Relaxed structures from a DFT study of the I2 stacking fault on (0001) in a random hcp Ru0.75Re0.25 alloy

They can include metastable forms and reference structures, such as a clean host or a free molecule. Learned potentials proposed many of the starting structures, and made any amorphous part.

The alloy (18 Re and 54 Ru atoms), relaxed in r2SCAN:
72
Lattice="8.1696 -4.7167 0 0 9.4335 0 -1.3616 -0.7861 12.9624" pbc="T T T"
Ru 6.805 -2.373 1.089
Ru 4.093 -2.341 1.098
Re -0.011 -0.019 1.118
Ru 2.724 -0.017 1.104
Ru 5.437 -0.02 1.085
Re 4.106 2.345 1.097
Re 1.369 2.367 1.062
Ru 6.814 2.371 1.108
Ru 0.006 4.714 1.118
Ru 2.725 4.703 1.086
Ru 5.449 4.73 1.081
Ru 1.358 7.071 1.102
Ru 6.805 -3.929 3.246
Ru 5.45 -1.563 3.246
Ru 1.363 0.787 3.244
Re 4.086 0.775 3.235
Ru 6.801 0.793 3.241
Re -0.011 3.149 3.245
Re 2.725 3.158 3.241
Ru 1.375 5.49 3.237
Ru 4.086 5.498 3.249
Ru 2.721 -1.578 3.251
Ru 5.456 3.149 3.25
Ru 0.006 7.869 3.255
Ru 4.083 -2.356 5.363
Ru 6.791 -2.358 5.377
Ru -0.011 0.011 5.38
Ru 2.728 -0.007 5.375
Ru 5.453 -0.002 5.386
Re 4.085 2.341 5.378
Ru 1.361 2.365 5.38
Re 6.813 2.357 5.365
Re 0.015 4.717 5.355
Ru 2.73 4.732 5.388
Ru 5.446 4.717 5.368
Ru 1.364 7.07 5.372
Ru 6.8 -3.924 7.546
Re 1.364 0.786 7.521
Ru 4.095 0.785 7.534
Ru -0.005 3.147 7.536
Ru 2.725 3.141 7.546
Ru 5.452 3.147 7.537
Ru 1.359 5.492 7.547
Ru 4.087 5.506 7.545
Re -0.007 7.86 7.543
Re 2.726 -1.578 7.553
Ru 5.439 -1.565 7.55
Ru 6.818 0.789 7.551
Ru 4.071 -2.367 9.681
Ru 6.803 -2.357 9.678
Re -0.012 0.006 9.67
Ru 2.732 -0.001 9.663
Ru 5.447 0 9.679
Re 1.339 2.36 9.683
Ru 4.091 2.353 9.663
Ru 6.796 2.361 9.677
Ru 0.013 4.713 9.665
Re 2.726 4.721 9.665
Ru 5.445 4.71 9.678
Ru 1.371 7.08 9.68
Re 6.807 -3.915 11.833
Ru 5.453 -1.568 11.805
Re 2.714 -1.543 11.825
Ru 1.369 0.769 11.831
Ru 4.091 0.784 11.82
Ru 6.811 0.771 11.798
Ru 2.726 3.143 11.814
Ru -0.017 3.164 11.825
Ru 5.431 3.181 11.833
Ru 1.367 5.51 11.815
Re 4.079 5.474 11.846
Ru -0.013 7.853 11.809

The alloy (18 Re and 54 Ru atoms), relaxed in r2SCAN:
72
Lattice="8.1696 -4.7167 0 0 9.4335 0 0 -1.5722 12.9624" pbc="T T T"
Ru 6.815 -3.936 1.017
Ru 2.751 -1.56 0.997
Ru 5.443 -1.559 1.011
Re 1.384 0.735 1.024
Ru 4.1 0.791 1.034
Ru 6.808 0.776 1.014
Ru 8.15 3.148 1
Ru 0.019 3.152 1.014
Re 2.7 3.175 1.016
Re 5.466 3.157 1.013
Ru 1.356 5.508 1.011
Ru 4.099 5.497 0.996
Re 5.461 -0.012 3.234
Re 4.073 2.392 3.245
Ru 6.782 2.351 3.241
Ru 4.081 -2.373 3.27
Ru 6.805 -2.348 3.26
Ru 0.009 -0.005 3.259
Ru 2.736 0.005 3.25
Re 1.32 2.336 3.252
Ru 0.001 4.73 3.253
Ru 2.713 4.7 3.261
Ru 5.448 4.711 3.269
Ru 1.35 7.074 3.274
Ru 5.443 -3.144 5.404
Ru 8.155 -3.148 5.4
Ru 1.354 -0.775 5.416
Ru 4.094 -0.788 5.397
Ru 6.816 -0.778 5.407
Ru 2.728 1.574 5.399
Re 5.44 1.555 5.415
Re 1.378 3.925 5.39
Ru 4.094 3.937 5.405
Ru 6.812 3.924 5.399
Re 0.006 6.285 5.375
Ru 2.724 6.285 5.405
Ru 8.161 -4.713 7.545
Re 4.085 -2.363 7.532
Ru 6.804 -2.356 7.524
Re 2.725 0.004 7.512
Ru 5.462 -0.001 7.526
Ru 1.358 2.357 7.523
Ru 4.082 2.352 7.537
Ru 6.816 2.357 7.519
Ru 0.01 4.72 7.538
Ru 2.725 4.708 7.538
Ru 5.448 4.718 7.539
Re 1.353 7.07 7.515
Ru 5.435 -3.149 9.707
Ru 8.16 -3.139 9.695
Re 1.351 -0.779 9.719
Ru 4.093 -0.784 9.686
Ru 6.813 -0.785 9.72
Re 2.695 1.573 9.716
Ru 5.458 1.561 9.698
Ru 8.163 1.577 9.688
Ru 1.375 3.93 9.698
Re 4.086 3.942 9.691
Ru 6.803 3.925 9.707
Ru 2.734 6.296 9.706
Re 8.167 -4.695 11.844
Re 4.071 -2.351 11.837
Ru 6.809 -2.359 11.824
Ru 2.716 0.003 11.834
Ru 5.462 0.002 11.828
Ru 4.096 2.341 11.818
Ru 1.35 2.364 11.825
Ru 6.802 2.362 11.83
Ru 0.006 4.719 11.822
Ru 2.732 4.718 11.835
Ru 1.352 7.064 11.828
Re 5.429 4.715 11.853

The alloy (18 Re and 54 Ru atoms), relaxed in r2SCAN:
72
Lattice="8.1696 -4.7167 0 0 9.4335 0 1.3616 -0.7861 12.9625" pbc="T T T"
Ru 2.732 -1.574 1.015
Ru 5.444 -1.565 1.024
Ru 8.174 -1.575 1.027
Re 1.354 0.783 1.025
Ru 4.083 0.785 1.029
Ru 6.821 0.787 1.021
Re 5.453 3.125 1.017
Ru 8.159 3.148 1.025
Re 2.708 3.154 1.026
Ru 1.362 5.512 1.023
Ru 4.083 5.509 1.021
Ru 6.794 5.498 1.03
Ru 8.194 -3.168 3.143
Ru 1.376 -0.787 3.17
Ru 4.066 -0.776 3.152
Ru 6.816 -0.773 3.179
Re 5.446 1.535 3.173
Ru 2.724 1.585 3.18
Ru 8.159 1.578 3.173
Re 1.331 3.945 3.178
Ru 6.795 3.939 3.19
Re 4.12 3.96 3.183
Ru 2.702 6.266 3.181
Ru 5.449 6.286 3.16
Ru 6.806 -2.352 5.438
Ru 2.726 0.002 5.432
Ru 5.462 -0.012 5.398
Ru 8.168 0.003 5.419
Ru 1.349 2.372 5.398
Ru 4.095 2.371 5.405
Re 6.795 2.369 5.413
Re 2.735 4.69 5.399
Ru 5.457 4.736 5.421
Ru 8.191 4.691 5.406
Re 1.37 7.075 5.394
Ru 4.074 7.075 5.413
Re 4.095 0.789 7.534
Re 2.716 7.861 7.549
Ru 6.814 -3.931 7.565
Re 5.442 -1.579 7.558
Ru 8.17 -1.564 7.55
Ru 1.353 0.797 7.565
Ru 6.818 0.791 7.564
Ru 2.715 3.136 7.574
Ru 5.454 3.131 7.569
Ru 8.168 3.135 7.551
Ru 1.376 5.499 7.553
Ru 4.075 5.497 7.554
Ru 4.097 -2.353 9.692
Ru 6.801 -2.363 9.691
Re 2.71 0.007 9.704
Ru 5.458 -0.004 9.676
Ru 8.173 0 9.692
Ru 6.817 2.346 9.69
Ru 1.359 2.361 9.684
Re 4.063 2.364 9.713
Ru 2.736 4.715 9.692
Re 5.446 4.732 9.661
Ru 8.163 4.706 9.687
Ru 1.355 7.076 9.68
Ru 4.08 0.784 11.839
Re 5.435 -1.571 11.867
Ru 8.173 -1.567 11.85
Re 1.353 0.804 11.865
Ru 6.821 0.781 11.87
Ru 2.712 3.147 11.869
Ru 5.461 3.14 11.854
Ru 8.172 3.148 11.856
Ru 1.365 5.505 11.851
Ru 4.096 5.504 11.851
Re 6.794 5.499 11.878
Ru 2.717 7.85 11.861

The alloy (18 Re and 54 Ru atoms), relaxed in r2SCAN:
72
Lattice="8.1696 -4.7167 0 0 9.4335 0 -1.3616 0.7861 12.9637" pbc="T T T"
Ru 6.817 0.781 1.039
Re 2.704 3.147 1.026
Ru 4.085 5.509 1.038
Ru 6.799 5.501 1.048
Ru -0.01 7.864 1.05
Ru 2.735 -1.569 1.052
Ru 5.436 -1.566 1.059
Re 1.35 0.783 1.06
Ru 4.091 0.775 1.058
Ru 0.004 3.14 1.052
Re 5.463 3.13 1.058
Ru 1.369 5.514 1.065
Ru 5.446 -3.145 3.179
Ru 4.083 -0.789 3.17
Ru 6.812 -0.778 3.191
Ru 0.003 1.571 3.167
Ru 2.729 1.574 3.181
Re 5.448 1.555 3.189
Re 1.358 3.945 3.171
Re 4.086 3.943 3.179
Ru 6.818 3.925 3.187
Ru -0.006 6.293 3.184
Ru 2.727 6.28 3.189
Ru 1.354 8.648 3.176
Ru 5.454 -1.547 5.298
Ru 1.363 0.789 5.323
Ru 4.102 0.758 5.342
Ru 6.802 0.782 5.325
Ru -0.013 3.148 5.34
Ru 2.721 3.156 5.325
Re 5.436 3.157 5.338
Ru 4.088 5.52 5.326
Ru 6.813 5.48 5.347
Re 0.013 7.883 5.336
Ru 2.706 7.859 5.321
Re 1.378 5.489 5.353
Re 1.375 2.393 7.521
Ru 1.35 7.056 7.541
Ru 6.808 -2.355 7.579
Ru 4.078 -2.327 7.583
Re 2.748 -0.018 7.585
Ru 5.421 0.003 7.566
Ru 4.097 2.356 7.578
Ru 6.806 2.393 7.569
Ru 0.026 4.695 7.573
Ru 2.711 4.694 7.579
Ru 5.466 4.698 7.552
Re -0.035 9.419 7.558
Ru 1.374 -0.777 9.706
Ru 4.077 -0.789 9.732
Ru 6.807 -0.785 9.714
Re -0.008 1.575 9.726
Ru 2.731 1.567 9.708
Ru 5.458 1.571 9.714
Re 1.336 3.934 9.726
Ru 4.092 3.918 9.731
Ru 6.804 3.934 9.722
Ru 0.007 6.289 9.725
Re 2.724 6.295 9.698
Ru 5.437 6.275 9.711
Re 6.804 -2.345 11.836
Re 2.709 0 11.841
Ru 5.449 0.006 11.845
Ru 1.351 2.354 11.842
Ru 6.809 2.36 11.842
Ru 5.446 4.719 11.839
Ru 1.373 7.076 11.838
Ru 4.096 2.349 11.854
Ru -0.012 4.725 11.853
Ru 2.739 4.712 11.854
Re 4.073 7.074 11.864
Ru -0.005 9.421 11.854

The alloy (18 Re and 54 Ru atoms), relaxed in r2SCAN:
72
Lattice="8.1696 -4.7167 0 0 9.4335 0 0 1.5722 12.9634" pbc="T T T"
Ru 5.443 -1.569 1.032
Ru 8.167 -1.574 1.045
Re 1.353 0.783 1.046
Ru 4.088 0.78 1.042
Ru 6.815 0.783 1.019
Re 2.705 3.147 1.006
Re 5.458 3.128 1.044
Ru 8.164 3.148 1.038
Ru 4.09 5.511 1.03
Ru 6.798 5.507 1.038
Ru 2.731 7.861 1.046
Ru 1.37 5.516 1.052
Ru 4.083 -0.788 3.196
Ru 6.812 -0.775 3.22
Re 5.461 1.549 3.215
Ru 0.001 1.571 3.197
Ru 2.721 1.572 3.216
Ru 8.159 1.576 3.202
Re 1.353 3.942 3.205
Re 4.081 3.944 3.216
Ru 6.814 3.932 3.213
Ru 2.737 6.275 3.219
Ru 5.443 6.281 3.205
Ru 1.358 8.656 3.219
Ru 5.447 -1.574 5.321
Ru 8.157 -1.573 5.344
Ru 1.355 0.793 5.336
Ru 4.075 0.781 5.349
Ru 6.818 0.786 5.35
Ru 2.719 3.141 5.32
Re 5.441 3.13 5.347
Re 1.368 5.508 5.348
Ru 4.094 5.514 5.345
Ru 6.806 5.506 5.338
Re 0.008 7.864 5.333
Ru 2.717 7.858 5.342
Re 4.112 -0.798 7.463
Ru 6.795 -0.813 7.488
Ru 0.001 1.569 7.483
Re 2.756 1.606 7.509
Ru 5.45 1.58 7.475
Ru 1.373 3.922 7.475
Ru 4.062 3.923 7.478
Ru 6.832 3.944 7.482
Ru 0.016 6.323 7.478
Ru 2.709 6.289 7.505
Ru 5.457 6.321 7.473
Re 1.34 8.632 7.503
Ru 6.807 -2.359 9.721
Ru 2.727 -0.007 9.704
Ru 5.445 -0.001 9.745
Ru 8.154 -0.006 9.727
Re 1.342 2.329 9.733
Ru 4.101 2.363 9.705
Ru 6.785 2.35 9.73
Re 2.713 4.719 9.733
Ru 5.437 4.713 9.745
Ru 1.374 7.084 9.747
Re 4.062 7.063 9.711
Ru 0.011 9.437 9.72
Re 5.439 -1.574 11.877
Ru 1.361 0.774 11.884
Re 4.074 0.787 11.874
Ru 6.811 0.787 11.867
Ru 2.712 3.141 11.871
Ru 5.459 3.136 11.879
Ru 8.166 3.148 11.878
Re 0.009 3.154 11.864
Ru 1.356 5.505 11.877
Ru 4.097 5.496 11.882
Ru 6.811 5.508 11.87
Ru 2.738 7.872 11.868

The alloy (18 Re and 54 Ru atoms), relaxed in r2SCAN:
72
Lattice="8.1696 -4.7167 0 0 9.4335 0 1.3616 0.7861 12.9622" pbc="T T T"
Re 2.706 3.142 1.044
Ru 5.436 -1.577 1.06
Ru 8.17 -1.573 1.064
Re 1.354 0.784 1.085
Ru 4.081 0.783 1.072
Ru 6.82 0.781 1.051
Re 5.45 3.134 1.069
Ru 8.165 3.146 1.062
Ru 1.368 5.517 1.08
Ru 4.095 5.511 1.063
Ru 6.799 5.511 1.06
Ru 2.729 7.864 1.074
Ru 8.17 -3.143 3.186
Ru 4.085 -0.788 3.196
Ru 6.807 -0.774 3.2
Ru 2.722 1.568 3.212
Re 5.46 1.552 3.184
Ru 8.164 1.578 3.189
Re 1.349 3.946 3.199
Re 4.082 3.946 3.189
Ru 6.818 3.934 3.21
Ru 2.739 6.27 3.2
Ru 5.445 6.28 3.19
Ru 1.357 8.656 3.206
Ru 5.449 -1.576 5.36
Ru 8.154 -1.573 5.366
Ru 1.35 0.797 5.364
Ru 4.085 0.78 5.379
Ru 6.812 0.784 5.375
Ru 2.723 3.149 5.353
Re 5.443 3.124 5.367
Re 8.175 3.141 5.362
Re 1.373 5.505 5.38
Ru 4.096 5.519 5.383
Ru 6.809 5.505 5.375
Ru 2.723 7.855 5.358
Ru 8.166 -3.144 7.497
Re 4.082 -0.795 7.495
Ru 6.806 -0.779 7.5
Re 2.72 1.571 7.485
Ru 5.452 1.569 7.489
Ru 8.174 1.574 7.492
Ru 1.354 3.921 7.493
Ru 4.092 3.93 7.491
Ru 6.816 3.93 7.491
Ru 2.729 6.278 7.507
Ru 5.445 6.292 7.487
Re 1.365 8.652 7.502
Ru 5.453 -1.572 9.638
Ru 4.079 0.778 9.637
Ru 6.806 0.77 9.649
Ru 5.447 3.148 9.62
Ru 8.168 3.153 9.63
Ru 1.357 5.502 9.62
Re 4.098 5.518 9.645
Ru 8.161 -1.576 9.65
Re 1.36 0.788 9.661
Re 2.74 3.16 9.656
Ru 6.802 5.499 9.656
Ru 2.729 7.858 9.658
Re 6.8 -2.39 11.879
Ru 2.737 -0.003 11.891
Re 5.424 0.016 11.892
Ru 8.161 -0.003 11.884
Ru 4.078 2.34 11.869
Re 1.371 2.37 11.877
Ru 6.818 2.356 11.91
Ru 2.699 4.737 11.89
Ru 5.455 4.714 11.884
Ru 8.168 4.739 11.86
Ru 1.348 7.061 11.894
Ru 4.104 7.083 11.87

The alloy (18 Re and 54 Ru atoms), relaxed in r2SCAN:
72
Lattice="8.1696 -4.7167 0 0 9.4335 0 -1.3616 -0.7861 12.9619" pbc="T T T"
Ru 4.071 -2.354 1.096
Ru 6.819 -2.34 1.114
Ru -0.022 -0.012 1.098
Ru 2.746 -0.012 1.095
Re 5.443 -0.031 1.102
Ru 1.352 2.359 1.084
Re 4.107 2.373 1.099
Ru 6.811 2.373 1.095
Re 0.045 4.715 1.077
Ru 2.72 4.694 1.111
Ru 5.457 4.717 1.087
Ru 1.36 7.09 1.113
Re 6.804 -3.94 3.248
Ru 5.446 -1.579 3.235
Ru 1.365 0.787 3.232
Ru 6.812 0.775 3.246
Re 0 3.148 3.246
Re 2.721 3.155 3.243
Ru 5.447 3.158 3.243
Ru 1.363 5.493 3.246
Ru 4.083 5.506 3.237
Ru -0.009 7.855 3.248
Ru 2.727 -1.571 3.257
Ru 4.085 0.785 3.253
Ru 4.086 -2.359 5.366
Ru 6.809 -2.353 5.386
Ru 0.005 0.001 5.351
Re 2.698 -0.007 5.371
Re 5.468 -0.018 5.354
Ru 1.361 2.35 5.382
Re 4.096 2.385 5.374
Ru 6.805 2.357 5.387
Ru -0.007 4.699 5.361
Ru 2.738 4.717 5.385
Ru 5.433 4.723 5.37
Ru 1.362 7.084 5.391
Ru 6.8 -3.933 7.531
Re 2.73 -1.563 7.539
Ru 1.356 0.774 7.548
Ru 4.091 0.796 7.536
Ru -0.004 3.142 7.545
Ru 2.732 3.153 7.538
Ru 1.363 5.491 7.539
Re -0.001 7.876 7.528
Ru 5.443 -1.573 7.551
Re 6.807 0.768 7.555
Ru 5.443 3.155 7.552
Ru 4.085 5.507 7.555
Ru 4.087 -2.363 9.676
Ru 6.806 -2.364 9.67
Ru -0.002 0.011 9.672
Ru 2.712 0 9.671
Ru 5.435 -0.006 9.663
Re 6.808 2.345 9.682
Ru 1.359 2.357 9.664
Ru 4.089 2.367 9.668
Ru 0.009 4.706 9.67
Re 2.733 4.717 9.671
Ru 5.45 4.721 9.681
Re 1.361 7.075 9.698
Ru 6.81 -3.932 11.811
Ru 2.731 -1.574 11.799
Ru 5.449 -1.545 11.831
Re 1.354 0.798 11.814
Ru 4.084 0.784 11.831
Re 6.791 0.778 11.812
Ru -0.013 3.135 11.806
Ru 2.712 3.146 11.81
Ru 5.432 3.157 11.835
Ru 1.375 5.5 11.833
Ru 4.061 5.486 11.81
Re 0.003 7.887 11.843

The alloy (18 Re and 54 Ru atoms), relaxed in r2SCAN:
72
Lattice="8.1696 -4.7167 0 0 9.4335 0 0 -1.5722 12.9631" pbc="T T T"
Ru 6.819 -3.953 1.023
Ru 2.72 -1.551 1
Ru 5.452 -1.572 1.015
Re 6.783 0.747 1.023
Ru 1.348 0.791 1.031
Ru 4.091 0.78 1.017
Ru 2.726 3.15 1.026
Ru 0.005 3.179 1.014
Re 5.447 3.173 1.014
Re 1.387 5.486 1.044
Ru 4.09 5.48 0.984
Ru 0.004 7.861 0.996
Ru 6.815 -2.375 3.237
Ru 2.725 0.005 3.237
Ru 5.434 -0.015 3.247
Re 1.359 2.383 3.245
Re 4.084 2.351 3.246
Ru 6.797 2.374 3.241
Ru 2.697 4.699 3.249
Re 8.139 -4.739 3.265
Ru 4.099 -2.338 3.286
Ru 0.01 4.737 3.268
Ru 5.457 4.705 3.261
Ru 1.369 7.078 3.253
Ru 5.452 -3.142 5.386
Ru 1.36 -0.777 5.398
Re 4.063 -0.785 5.398
Re 6.819 -0.798 5.39
Ru 0.006 1.576 5.399
Ru 2.724 1.573 5.396
Re 5.454 1.591 5.413
Ru 8.162 1.573 5.411
Ru 1.356 3.914 5.404
Ru 4.096 3.926 5.404
Ru 6.805 3.936 5.402
Ru 2.728 6.286 5.416
Ru 8.158 -4.716 7.517
Ru 6.806 -2.362 7.538
Re 4.091 -2.348 7.508
Ru 2.716 -0.009 7.542
Ru 5.451 0.011 7.525
Ru 1.35 2.354 7.532
Ru 4.09 2.366 7.526
Ru 6.803 2.369 7.54
Re 0 4.701 7.542
Ru 2.729 4.706 7.529
Ru 5.442 4.716 7.541
Re 1.367 7.086 7.518
Ru 5.44 -3.144 9.71
Ru 1.361 -0.772 9.715
Ru 4.07 -0.786 9.695
Ru 6.797 -0.796 9.699
Ru 0.003 1.565 9.695
Ru 2.716 1.569 9.693
Ru 5.451 1.583 9.702
Re 8.161 1.566 9.689
Ru 1.377 3.913 9.707
Re 4.1 3.932 9.701
Ru 6.815 3.94 9.705
Re 2.737 6.295 9.716
Ru 8.159 -4.705 11.831
Ru 6.816 -2.364 11.829
Ru 4.088 -2.347 11.823
Re 2.732 0 11.839
Ru 5.453 0.018 11.834
Ru 1.346 2.351 11.819
Ru 4.085 2.354 11.818
Ru 6.797 2.367 11.834
Re 0.007 4.704 11.813
Ru 2.718 4.712 11.848
Ru 5.449 4.713 11.826
Re 1.374 7.067 11.846

The alloy (18 Re and 54 Ru atoms), relaxed in r2SCAN:
72
Lattice="8.1696 -4.7167 0 0 9.4335 0 1.3616 -0.7861 12.9661" pbc="T T T"
Ru 6.809 -3.921 1.023
Ru 2.727 -1.571 1.013
Ru 5.442 -1.571 1.025
Ru 8.163 -1.566 1.019
Ru 1.36 0.795 1.027
Ru 4.084 0.79 1.013
Re 6.806 0.772 1.032
Ru 2.73 3.143 1.036
Re 5.453 3.154 1.013
Ru 8.167 3.151 1.018
Re 1.366 5.49 1.031
Ru 4.095 5.498 1.021
Ru 5.459 -3.148 3.149
Re 8.157 -3.169 3.174
Ru 1.376 -0.781 3.157
Ru 4.097 -0.786 3.175
Ru 6.82 -0.798 3.183
Ru 2.731 1.577 3.16
Ru 5.437 1.569 3.187
Ru 8.161 1.565 3.155
Re 1.359 3.935 3.178
Re 4.104 3.947 3.201
Ru 6.796 3.947 3.172
Ru 2.707 6.268 3.16
Ru 6.825 -2.365 5.414
Ru 4.085 -2.321 5.43
Ru 2.74 -0.013 5.403
Re 5.41 -0.011 5.398
Re 8.173 -0.034 5.402
Ru 1.352 2.39 5.408
Ru 4.084 2.373 5.424
Re 6.797 2.396 5.403
Ru 2.709 4.693 5.387
Ru 5.465 4.688 5.422
Ru 8.17 4.708 5.406
Ru 1.353 7.066 5.437
Re 2.726 -1.559 7.543
Re 5.454 -1.559 7.549
Ru 6.813 0.802 7.548
Ru 6.809 -3.931 7.567
Ru 8.17 -1.574 7.559
Ru 1.354 0.788 7.556
Ru 4.082 0.779 7.556
Ru 2.712 3.139 7.571
Ru 5.451 3.143 7.569
Ru 8.157 3.15 7.561
Re 1.366 5.493 7.576
Ru 4.086 5.498 7.557
Ru 8.178 -4.708 9.688
Re 4.097 -2.356 9.689
Ru 6.8 -2.356 9.702
Ru 2.726 0.011 9.698
Ru 5.431 0 9.681
Ru 8.156 -0.012 9.698
Ru 1.362 2.352 9.675
Ru 4.076 2.356 9.693
Ru 6.814 2.369 9.688
Ru 2.739 4.7 9.696
Re 5.463 4.717 9.675
Re 1.351 7.073 9.682
Ru 6.812 -3.932 11.849
Re 1.366 5.495 11.837
Ru 5.444 -1.558 11.859
Ru 8.174 -1.579 11.851
Ru 1.352 0.794 11.864
Re 4.094 0.786 11.865
Ru 6.811 0.8 11.861
Ru 2.704 3.136 11.855
Ru 5.45 3.142 11.862
Ru 8.155 3.163 11.862
Ru 4.087 5.498 11.871
Re 2.735 7.849 11.873

The alloy (18 Re and 54 Ru atoms), relaxed in r2SCAN:
72
Lattice="8.1696 -4.7167 0 0 9.4335 0 -1.3616 0.7861 12.9631" pbc="T T T"
Ru 5.434 -1.571 1.049
Ru 4.081 0.788 1.049
Ru 2.726 3.138 1.047
Ru 4.093 5.502 1.042
Ru -0.005 7.867 1.036
Ru 6.803 -3.921 1.055
Ru 2.724 -1.566 1.051
Ru 1.362 0.79 1.06
Re 6.812 0.763 1.063
Ru 0 3.15 1.054
Re 5.459 3.163 1.056
Re 1.366 5.479 1.067
Ru 5.441 -3.134 3.176
Ru 4.083 -0.785 3.178
Ru 6.799 -0.796 3.189
Re -0.004 1.563 3.181
Ru 2.729 1.573 3.172
Ru 5.441 1.572 3.193
Re 1.365 3.935 3.206
Re 4.088 3.941 3.19
Ru 6.811 3.944 3.184
Ru -0.004 6.286 3.161
Ru 2.723 6.285 3.18
Ru 1.357 8.637 3.171
Ru 5.45 -1.563 5.31
Ru 2.72 -1.544 5.328
Re 6.85 0.749 5.327
Ru 1.38 0.76 5.323
Re 4.056 0.763 5.335
Ru 2.726 3.126 5.333
Ru 0.006 3.15 5.32
Re 5.453 3.188 5.325
Ru 1.339 5.484 5.312
Ru 4.1 5.493 5.332
Ru 6.78 5.496 5.335
Ru -0.007 7.88 5.344
Re -0.022 0.037 7.536
Ru 6.802 -2.352 7.579
Re 2.758 -0.003 7.554
Ru 5.446 0.007 7.577
Ru 1.347 2.345 7.581
Re 6.791 2.333 7.585
Ru 4.098 2.358 7.559
Ru 0.004 4.72 7.568
Ru 2.711 4.731 7.583
Ru 5.435 4.725 7.559
Ru 1.379 7.091 7.568
Ru 4.067 7.063 7.591
Ru 5.46 -3.138 9.716
Re 1.371 -0.777 9.707
Ru 4.074 -0.789 9.719
Ru 6.81 -0.79 9.715
Ru -0.001 1.584 9.723
Ru 2.717 1.571 9.723
Ru 5.432 1.565 9.727
Ru 1.356 3.925 9.72
Ru 4.096 3.94 9.717
Re 6.81 3.92 9.694
Ru 0.014 6.278 9.715
Re 2.733 6.284 9.709
Ru 4.091 -2.356 11.835
Ru 2.721 0.008 11.839
Ru 5.45 -0.007 11.843
Re 1.37 2.355 11.833
Re 6.816 2.35 11.828
Ru -0.013 4.71 11.846
Ru 2.733 4.711 11.847
Ru 5.434 4.733 11.843
Ru 6.801 -2.349 11.854
Ru 4.092 2.376 11.851
Ru 1.36 7.073 11.856
Re 0.011 9.42 11.869

The alloy (18 Re and 54 Ru atoms), relaxed in r2SCAN:
72
Lattice="8.1696 -4.7167 0 0 9.4335 0 0 1.5722 12.9623" pbc="T T T"
Ru 5.438 -1.57 1.037
Ru 1.362 0.79 1.041
Ru 4.076 0.78 1.038
Re 6.816 0.764 1.042
Ru 2.725 3.138 1.035
Ru 0.004 3.155 1.035
Re 5.458 3.168 1.04
Ru 8.162 3.151 1.035
Re 1.366 5.48 1.047
Ru 4.096 5.504 1.025
Ru 6.802 5.511 1.038
Ru 2.723 7.869 1.043
Re 8.159 -3.158 3.22
Ru 4.085 -0.783 3.226
Ru 6.805 -0.795 3.202
Ru 2.73 1.569 3.184
Ru 5.435 1.571 3.206
Re 1.36 3.931 3.235
Re 4.087 3.946 3.23
Ru 6.806 3.95 3.209
Ru 0.004 6.28 3.204
Ru 2.726 6.279 3.206
Ru 5.447 6.293 3.205
Ru 1.359 8.645 3.205
Ru 5.449 -1.57 5.34
Ru 1.368 0.788 5.33
Re 4.061 0.771 5.345
Re 6.823 0.776 5.335
Ru 2.726 3.133 5.343
Ru 0.004 3.15 5.332
Re 5.451 3.166 5.34
Ru 1.352 5.495 5.337
Ru 4.096 5.512 5.341
Ru 6.794 5.505 5.346
Ru 0 7.86 5.334
Ru 2.717 7.867 5.341
Ru 8.164 -3.162 7.47
Re 4.124 -0.808 7.49
Ru 6.805 -0.771 7.484
Ru 2.723 1.57 7.506
Ru 5.444 1.571 7.474
Re 8.161 1.572 7.498
Ru 1.375 3.933 7.485
Ru 4.08 3.931 7.459
Ru 6.838 3.905 7.512
Ru 2.73 6.295 7.485
Ru 5.432 6.293 7.486
Re 1.354 8.661 7.469
Ru 6.81 -2.366 9.742
Re 2.744 0.026 9.714
Ru 5.415 0.002 9.724
Ru 6.811 2.349 9.739
Ru 4.075 2.353 9.72
Ru 0.014 4.728 9.711
Ru 2.686 4.727 9.733
Ru 5.462 4.722 9.746
Re 8.128 4.753 9.673
Re 4.088 7.048 9.726
Ru 1.365 7.067 9.728
Ru 1.353 2.353 9.758
Ru 5.454 -1.566 11.863
Ru 8.165 -1.569 11.873
Re 1.375 0.762 11.89
Ru 4.082 0.794 11.879
Ru 6.804 0.777 11.877
Re 2.735 3.144 11.853
Ru 5.448 3.155 11.882
Ru 1.353 5.5 11.872
Ru 4.088 5.495 11.885
Ru 6.81 5.514 11.867
Re 0.014 7.859 11.873
Ru 2.724 7.864 11.863

The alloy (18 Re and 54 Ru atoms), relaxed in r2SCAN:
72
Lattice="8.1696 -4.7167 0 0 9.4335 0 1.3616 0.7861 12.9632" pbc="T T T"
Ru 5.436 -1.57 1.065
Ru 8.166 -1.565 1.066
Ru 1.361 0.779 1.074
Ru 4.074 0.782 1.068
Re 6.818 0.768 1.075
Ru 2.73 3.134 1.06
Ru 8.166 3.15 1.075
Re 5.452 3.159 1.056
Re 1.363 5.492 1.064
Ru 4.094 5.502 1.072
Ru 6.798 5.514 1.061
Ru 2.715 7.862 1.072
Re 8.159 -3.153 3.199
Ru 4.085 -0.783 3.208
Ru 6.807 -0.795 3.184
Ru 2.731 1.57 3.182
Ru 5.438 1.57 3.202
Ru 8.173 1.564 3.201
Re 1.362 3.93 3.203
Re 4.088 3.947 3.201
Ru 6.809 3.948 3.191
Ru 2.726 6.275 3.195
Ru 5.444 6.295 3.19
Ru 1.353 8.642 3.193
Ru 5.448 -1.572 5.361
Ru 8.175 -1.564 5.38
Ru 1.367 0.786 5.355
Re 4.056 0.775 5.371
Re 6.827 0.765 5.364
Ru 2.726 3.137 5.376
Ru 8.167 3.146 5.379
Re 5.458 3.172 5.358
Ru 1.349 5.482 5.35
Ru 4.105 5.507 5.379
Ru 6.796 5.508 5.368
Ru 2.721 7.872 5.366
Ru 8.166 -3.152 7.496
Re 4.089 -0.778 7.494
Ru 6.801 -0.786 7.501
Ru 2.715 1.563 7.503
Ru 5.453 1.574 7.484
Re 8.174 1.565 7.495
Ru 1.362 3.935 7.495
Ru 4.089 3.936 7.483
Ru 6.815 3.935 7.501
Ru 2.721 6.279 7.5
Ru 5.444 6.296 7.502
Re 1.365 8.654 7.482
Ru 5.434 -1.583 9.65
Ru 8.186 -1.577 9.632
Ru 1.361 0.771 9.637
Ru 4.079 0.788 9.643
Ru 6.819 0.783 9.627
Ru 2.713 3.152 9.63
Ru 5.444 3.152 9.627
Ru 1.366 5.488 9.648
Re 4.08 5.49 9.635
Ru 6.811 5.506 9.633
Re 8.135 3.172 9.696
Re 2.741 7.852 9.667
Ru 6.821 -2.344 11.878
Re 2.733 -0.003 11.892
Ru 5.433 0.005 11.916
Ru 8.162 -0.004 11.874
Ru 1.366 2.365 11.904
Re 4.097 2.369 11.879
Ru 6.808 2.358 11.885
Ru 2.723 4.722 11.89
Ru 5.434 4.703 11.895
Ru 8.173 4.719 11.87
Re 1.362 7.087 11.854
Ru 4.106 7.082 11.861
